Relaxed surfaces of Mn5Si3 (P63/mcm)

Miller indices refer to the conventional cell with roughly a = 6.9 Å, c = 4.8 Å. A slab's termination, or an adsorbate's site, needn't be the most stable one. Unless it was free, the lattice is the bulk crystal's, which may come from another functional.

A (0001) slab with H added as an adsorbate (1 H, 20 Mn and 12 Si atoms, net moment 59.3 μB), relaxed in r2SCAN with the first 23 atoms held:
33
Lattice="6.9616 0 0 -3.4808 6.029 0 0 0 23.9258" pbc="T T F"
Mn 0 4.019 5.881
Si 2.757 0.02 7.061
Si 5.566 2.377 7.061
Si 2.12 3.632 7.061
Mn 0.848 1.511 7.26
Mn -2.596 4.539 7.26
Mn 1.748 6.008 7.26
Mn 3.481 2.01 8.16
Mn 0 4.019 8.313
Si 4.158 0.009 9.539
Mn -0.837 1.466 9.534
Si 1.409 2.424 9.539
Si 4.875 3.596 9.539
Mn 2.63 4.571 9.534
Mn -1.793 6.021 9.534
Mn 3.481 2.01 10.688
Mn 0 4.019 10.738
Mn 5.274 0.008 11.892
Mn 0.851 1.458 11.892
Si -1.395 2.433 11.886
Si 2.071 3.605 11.886
Mn 4.318 4.563 11.892
Si -0.677 6.02 11.886
Mn 3.481 2.01 13.098
Mn 0 4.019 13.253
Mn 1.644 0.022 14.177
Mn 6.12 1.413 14.177
Mn 2.678 4.594 14.177
Si 1.391 2.442 14.306
Si -2.061 3.603 14.306
Si 0.67 6.013 14.306
H 0 0 14.947
Mn 3.481 2.01 15.501

A (0001) slab with NH2 added as an adsorbate (2 H, 20 Mn, 1 N and 12 Si atoms, net moment 60.2 μB), relaxed in r2SCAN with the first 23 atoms held:
35
Lattice="6.9616 0 0 -3.4808 6.029 0 0 0 23.9258" pbc="T T F"
Mn 0 4.019 5.881
Si 2.757 0.02 7.061
Si 5.566 2.377 7.061
Si 2.12 3.632 7.061
Mn 0.848 1.511 7.26
Mn -2.596 4.539 7.26
Mn 1.748 6.008 7.26
Mn 3.481 2.01 8.16
Mn 0 4.019 8.313
Si 4.158 0.009 9.539
Mn -0.837 1.466 9.534
Si 1.409 2.424 9.539
Si 4.875 3.596 9.539
Mn 2.63 4.571 9.534
Mn -1.793 6.021 9.534
Mn 3.481 2.01 10.688
Mn 0 4.019 10.738
Mn 5.274 0.008 11.892
Mn 0.851 1.458 11.892
Si -1.395 2.433 11.886
Si 2.071 3.605 11.886
Mn 4.318 4.563 11.892
Si -0.677 6.02 11.886
Mn 3.468 2.012 13.11
Mn 0.009 3.991 13.254
Mn 2.614 4.547 14.145
Mn 1.705 0.022 14.158
Si 4.833 3.683 14.213
Si 0.682 6.008 14.238
Mn 6.063 1.543 14.389
Si 1.405 2.401 14.36
Mn 3.593 2.011 15.615
N 5.413 1.717 16.421
H 5.612 0.867 16.936
H -1.079 2.482 16.892

A (0001) slab (20 Mn and 12 Si atoms, net moment 60.5 μB), relaxed in r2SCAN with the first 23 atoms held:
32
Lattice="6.9616 0 0 -3.4808 6.029 0 0 0 23.9258" pbc="T T F"
Mn 0 4.019 5.881
Si 2.757 0.02 7.061
Si 5.566 2.377 7.061
Si 2.12 3.632 7.061
Mn 0.848 1.511 7.26
Mn -2.596 4.539 7.26
Mn 1.748 6.008 7.26
Mn 3.481 2.01 8.16
Mn 0 4.019 8.313
Si 4.158 0.009 9.539
Mn -0.837 1.466 9.534
Si 1.409 2.424 9.539
Si 4.875 3.596 9.539
Mn 2.63 4.571 9.534
Mn -1.793 6.021 9.534
Mn 3.481 2.01 10.688
Mn 0 4.019 10.738
Mn 5.274 0.008 11.892
Mn 0.851 1.458 11.892
Si -1.395 2.433 11.886
Si 2.071 3.605 11.886
Mn 4.318 4.563 11.892
Si -0.677 6.02 11.886
Mn 3.481 2.009 13.112
Mn 0 4.02 13.262
Mn 1.733 0.023 14.163
Mn 6.077 1.491 14.164
Mn 2.634 4.517 14.163
Si 1.361 2.398 14.365
Si -2.083 3.653 14.368
Si 0.726 6.007 14.368
Mn 3.483 2.01 15.545
